Relaxed structures from a DFT study of gaseous Si(NCO)2; name: bis(isocyanato)silicon

They can include metastable forms and fragments. An ion may have rearranged or come apart. Learned potentials proposed many of the starting structures.

The neutral form of Si(NCO)2 (2 C, 2 N, 2 O and 1 Si atoms, singlet), relaxed in ωB97X-D3(BJ):
7
pbc="F F F"
Si 0.3 0.144 -1.006
O -2.935 -2.044 -0.861
C -1.999 -1.394 -0.629
N -1.04 -0.724 -0.333
O 2.771 1.959 1.419
C 1.909 1.351 0.931
N 0.994 0.708 0.478

The cation of Si(NCO)2 (2 C, 2 N, 2 O and 1 Si atoms, charge +1, doublet), relaxed in ωB97X-D3(BJ):
7
pbc="F F F"
Si 0.198 0.144 -0.646
O -2.924 -2.018 -1.249
C -2.048 -1.414 -0.843
N -1.12 -0.776 -0.345
O 2.871 1.982 1.418
C 1.994 1.375 1.018
N 1.029 0.706 0.646

The anion of Si(NCO)2 (2 C, 2 N, 2 O and 1 Si atoms, charge -1, doublet), relaxed in ωB97X-D3(BJ):
7
pbc="F F F"
Si 0.124 0.477 -1.285
O -2.853 -2.228 -0.437
C -1.941 -1.461 -0.494
N -1.03 -0.704 -0.518
O 2.74 1.807 1.587
C 1.902 1.311 0.901
N 1.058 0.799 0.245
